Relaxed structures: CdS0.5625Se0.375Te0.0625/Hg0.125Cd0.0625Mg0.8125S0.75Te0.25 on Cd0.8125Mg0.1875S(001)

Each layer is strained to the substrate's lattice, and an alloy is one quasirandom cell.

Bulk CdS0.5625Se0.375Te0.0625, strained in its (001) plane (16 Cd, 9 S, 6 Se and 1 Te atoms), relaxed in r2SCAN+rVV10:
32
Lattice="8.2335 0 0 0 8.2335 0 0 0 12.4959" pbc="T T T"
Cd 0 4.05 0.708
Cd 4.121 4.117 0.781
Cd 4.11 0.003 0.936
Cd 0.011 0.062 0.862
S 2.036 0.025 2.373
S 6.2 0.024 2.38
Se 2.036 4.094 2.381
Se 6.202 4.094 2.384
Cd 1.996 6.247 3.883
Cd 6.241 6.233 3.916
Cd 2.059 1.985 3.958
Cd 6.177 2.001 3.989
S 0.019 2.006 5.459
S 4.099 1.997 5.455
S 0.02 6.231 5.461
Se 4.1 6.227 5.457
Cd 3.972 4.05 6.922
Cd 0.131 4.119 6.853
Cd 0.002 0.003 7.032
Cd 4.118 0.06 7.104
S 2.029 4.092 8.55
S 2.037 0.021 8.555
S 6.199 0.029 8.55
Te 6.191 4.099 8.561
Cd 2.054 6.174 10.011
Cd 1.996 2.054 10.084
Cd 6.24 1.91 10.249
Cd 6.172 6.333 10.179
S 0.047 2.003 11.724
Se 4.074 2.006 11.721
Se 0.045 6.223 11.729
Se 4.067 6.23 11.726

Bulk Hg0.125Cd0.0625Mg0.8125S0.75Te0.25, strained in its (001) plane (1 Cd, 2 Hg, 13 Mg, 12 S and 4 Te atoms), relaxed in r2SCAN+rVV10:
32
Lattice="8.2335 0 0 0 8.2335 0 0 0 11.8717" pbc="T T T"
Mg 0.176 0.001 0.597
Cd 0.157 4.113 0.671
Mg 3.946 0.171 0.766
Mg 3.947 3.893 0.794
S 2.026 0.031 2.265
Te 6.216 0.004 2.256
S 2.097 4.085 2.334
Te 6.178 4.108 2.34
Mg 2.112 6.172 3.649
Mg 2.061 2.062 3.699
Mg 6.173 2.018 4.082
Mg 6.18 6.211 4.082
S 0.115 2.001 5.164
S 4.007 2.089 5.243
S 0.141 6.199 5.178
S 4.019 6.146 5.258
Mg 0.229 0 6.528
Mg 3.9 0.003 6.543
Hg 0.004 4.075 6.68
Mg 4.061 4.114 6.696
Te 6.197 0.134 8.018
S 2.051 0.044 8.119
S 6.11 4.029 8.107
S 2.103 4.071 8.166
Mg 1.885 6.178 9.364
Mg 2.059 2.059 9.581
Hg 6.249 6.139 9.64
Mg 6.177 2.232 9.803
S 0.079 2.03 11.04
S 4.045 2.054 11.073
Te 3.948 6.133 11.14
S 0.154 6.201 11.073

A superlattice of the two layers (26 Cd, 2 Hg, 20 Mg, 32 S, 9 Se and 7 Te atoms), relaxed in r2SCAN:
96
Lattice="8.2335 0 0 0 8.2335 0 0 0 36.5306" pbc="T T T"
Cd 0.056 4.136 0.698
Cd 4.078 4.126 0.684
Cd 0.024 8.223 0.815
Cd 4.104 8.232 0.817
S 2.061 0.008 2.313
S 6.184 0.005 2.3
Se 6.181 4.107 2.288
Se 2.069 4.109 2.372
Cd 2.067 1.967 3.909
Cd 6.179 2.005 3.898
Cd 6.225 6.223 3.861
Cd 2.023 6.264 3.872
S 0.013 2.003 5.397
S 4.115 1.99 5.405
S 0.013 6.231 5.411
Se 4.117 6.224 5.448
Cd 0.123 4.114 6.81
Cd 3.98 4.032 6.897
Cd 0.002 0.004 6.992
Cd 4.126 0.068 7.085
S 2.035 0.02 8.531
S 6.209 0.03 8.531
S 2.024 4.084 8.52
Te 6.198 4.095 8.543
Cd 2.053 6.165 9.995
Cd 1.997 2.053 10.077
Cd 6.247 1.91 10.24
Cd 6.173 6.332 10.166
S 0.048 1.992 11.728
Se 4.082 2.002 11.716
Se 0.043 6.226 11.726
Se 4.069 6.227 11.719
Cd 8.204 4.048 13.201
Cd 4.156 4.113 13.278
Cd 4.116 0 13.437
Cd 0.012 0.054 13.382
Se 2.038 4.086 14.838
S 2.046 0.024 14.889
S 6.196 0.023 14.909
Se 6.207 4.084 14.929
Cd 2.062 2.017 16.45
Cd 2.006 6.21 16.365
Cd 6.246 6.239 16.466
Cd 6.179 1.985 16.554
S 0.052 1.979 18
S 4.07 2.026 18.015
S 0.056 6.247 17.984
Se 4.079 6.184 17.984
Mg 3.955 0.045 19.448
Mg 3.953 4.048 19.385
Cd 0.088 4.12 19.412
Mg 0.18 8.223 19.429
S 2.115 4.11 20.978
S 2.07 8.221 20.998
Te 6.183 8.216 21.006
Te 6.107 4.113 21.057
Mg 2.101 2.075 22.352
Mg 2.098 6.139 22.381
Mg 6.153 2.023 22.784
Mg 6.169 6.189 22.812
S 0.127 2.003 23.818
S 0.13 6.189 23.897
S 3.998 2.084 23.956
S 4.01 6.133 23.988
Mg 0.226 0.014 25.209
Mg 3.907 -0.001 25.257
Hg 0.01 4.044 25.387
Mg 4.068 4.097 25.405
Te 6.203 0.149 26.73
S 2.041 0.036 26.813
S 6.11 4.035 26.82
S 2.11 4.069 26.877
Mg 1.87 6.178 28.071
Mg 2.07 2.046 28.268
Hg 6.228 6.153 28.36
Mg 6.176 2.251 28.516
S 0.093 2.042 29.732
S 4.037 2.078 29.787
S 0.149 6.207 29.784
Te 3.924 6.152 29.862
Mg 0.208 0.021 31.156
Cd 0.181 4.114 31.256
Mg 3.952 0.2 31.352
Mg 3.897 3.91 31.392
S 2.025 0.048 32.841
Te 6.245 0.023 32.79
Te 6.166 4.104 32.88
S 2.079 4.082 32.984
Mg 2.031 2.022 34.333
Mg 2.077 6.22 34.253
Mg 6.198 2.024 34.617
Mg 6.188 6.218 34.578
S 0.072 2.026 35.817
S 4.051 2.02 35.779
S 0.092 6.215 35.759
S 4.054 6.22 35.762
